Relaxed structures from a DFT study of the gas-phase ligand exchange SiHCl3 + Al(N(CH3)2)3 → SiHCl2N(CH3)2 + Al(N(CH3)2)2Cl

They can include metastable forms and fragments. Learned potentials proposed many of the starting structures.

The products' complex (1 Al, 6 C, 3 Cl, 19 H, 3 N and 1 Si atoms, singlet), relaxed in ωB97X-D3(BJ):
33
pbc="F F F"
Cl -2.969 -1.548 -2.394
Si -1.996 -0.02 -1.188
H -1.669 0.72 -2.421
Cl -3.644 0.372 -0.025
Cl -1.042 -0.066 2.738
Al -0.021 0.048 0.878
C 2.743 0.011 -0.029
H 3.441 0.86 0.114
H 3.361 -0.908 -0.073
H 2.281 0.138 -1.017
N 1.757 -0.056 1.03
C 2.404 -0.216 2.323
H 3.01 -1.143 2.36
H 1.663 -0.265 3.132
H 3.088 0.629 2.54
C -1.498 2.491 0.472
H -2.146 3.051 -0.223
H -2.107 2.125 1.304
H -0.737 3.181 0.873
N -0.84 1.371 -0.226
C 0.103 1.942 -1.205
H 0.571 1.158 -1.815
H 0.904 2.502 -0.696
H -0.423 2.621 -1.897
C -1.529 -2.342 0.336
H -0.783 -2.875 0.945
H -2.31 -1.953 0.998
H -1.979 -3.031 -0.392
N -0.855 -1.222 -0.369
C 0.119 -1.788 -1.335
H 0.917 -2.309 -0.786
H -0.39 -2.486 -2.014
H 0.575 -0.993 -1.939

The reactants' complex (1 Al, 6 C, 3 Cl, 19 H, 3 N and 1 Si atoms, singlet), relaxed in ωB97X-D3(BJ):
33
pbc="F F F"
Cl -3.276 -1.555 -1.184
Si -2.593 -0.309 0.304
H -1.287 -1.454 0.365
Cl -4.202 1.06 0.214
Cl -2.79 -0.771 2.295
Al 0.097 -0.544 0.052
C -1.112 1.961 0.856
H -0.203 2.53 0.612
H -1.983 2.632 0.837
H -0.996 1.534 1.858
N -1.279 0.874 -0.14
C -1.428 1.45 -1.496
H -2.255 2.175 -1.513
H -1.637 0.66 -2.226
H -0.489 1.946 -1.779
C 2.018 0.722 1.698
H 3.011 0.31 1.973
H 2.151 1.272 0.75
H 1.751 1.467 2.476
N 1.016 -0.313 1.563
C 0.833 -1.079 2.777
H 0.074 -1.864 2.634
H 0.493 -0.447 3.622
H 1.771 -1.575 3.096
C 0.303 -1.276 -2.736
H 0.634 -2.27 -3.095
H -0.792 -1.324 -2.64
H 0.545 -0.546 -3.535
N 0.927 -0.939 -1.474
C 2.373 -1.055 -1.53
H 2.689 -2.071 -1.837
H 2.818 -0.343 -2.254
H 2.817 -0.855 -0.543
